Relaxed structures: P4/nmm Ba2OTe(001) on P21/c TaON(100)

1 cell of Ba2OTe(001) on 1 of TaON(100), with [010] along [010]; the film is strained by +2.6% and −0.2% in the plane and −0.2% along its normal. The learned potential PET-MAD placed the film on the substrate, for up to three pairs of terminations. DFT then relaxed up to 6 Å on each side of the interface, with the rest of the substrate held and the rest of the film rigid, and the same atoms of each slab alone.

The interface (8 Ba, 16 N, 20 O, 16 Ta and 4 Te atoms), relaxed in r2SCAN+rVV10:
64
Lattice="5.0313 0 0 0 5.1739 0 0 0 51.2" pbc="T T F"
O 1.169 0.209 6.628
O 1.349 2.797 6.628
Ta 2.157 1.401 7.77
Ta 0.357 3.987 7.773
N 3.767 0.172 8.361
N 3.779 2.757 8.364
N 1.295 0.059 9.115
N 1.22 2.645 9.116
Ta 4.754 1.399 9.73
Ta 2.793 3.986 9.728
O 3.395 2.288 10.856
O 4.152 4.875 10.855
O 0.858 1.373 11.509
O 1.659 3.96 11.507
Ta 2.291 2.242 12.613
Ta 0.225 4.829 12.613
N 3.742 0.995 13.344
N 3.805 3.582 13.344
N 1.29 0.886 13.903
N 1.226 3.473 13.903
Ta 4.807 2.226 14.634
Ta 2.74 4.813 14.634
O 4.168 0.496 15.758
O 3.379 3.083 15.758
O 0.864 2.208 16.376
O 1.652 4.795 16.376
Ta 0.225 0.478 17.5
Ta 2.291 3.065 17.5
N 3.742 1.818 18.232
N 3.805 4.405 18.232
N 1.29 1.709 18.791
N 1.226 4.296 18.791
Ta 2.74 0.463 19.522
Ta 4.807 3.049 19.522
O 4.177 1.321 20.637
O 3.372 3.906 20.635
O 1.65 0.437 21.28
O 0.881 3.023 21.271
Ta 0.262 1.311 22.394
Ta 2.256 3.896 22.402
N 3.822 0.047 23.023
N 3.761 2.656 23.025
N 1.277 2.558 23.751
N 1.248 5.145 23.764
Ta 2.847 1.337 24.313
Ta 4.7 3.926 24.417
O 3.827 2.486 25.511
O 3.65 5.103 25.51
Ba 3.921 1.22 27.897
Te 1.304 3.82 28
O 3.873 1.238 30.365
Ba 3.908 3.82 31.113
Ba 1.38 1.233 31.24
O 1.394 3.819 32.036
Te 3.909 1.233 34.129
Ba 1.393 3.82 34.47
Ba 3.909 1.233 37.804
Te 1.393 3.82 38.145
O 3.909 1.232 40.239
Ba 1.385 1.233 41.145
Ba 3.904 3.819 41.061
O 1.399 3.826 41.989
Te 3.912 1.238 44.051
Ba 1.399 3.825 44.365

The strained slab of P4/nmm Ba2OTe(001) alone (8 Ba, 4 O and 4 Te atoms), relaxed in r2SCAN+rVV10:
16
Lattice="5.0313 0 0 0 5.1739 0 0 0 30.24" pbc="T T F"
Ba 3.992 1.222 6.891
Te 1.474 3.811 7.207
O 3.99 1.225 9.267
Ba 3.99 3.813 10.112
Ba 1.478 1.228 10.194
O 1.473 3.811 11.019
Te 3.988 1.224 13.112
Ba 1.472 3.811 13.453
Ba 3.988 1.224 16.788
Te 1.472 3.811 17.129
O 3.988 1.224 19.222
Ba 3.983 3.81 20.044
Ba 1.464 1.224 20.128
O 1.478 3.817 20.973
Te 3.991 1.229 23.035
Ba 1.478 3.816 23.349
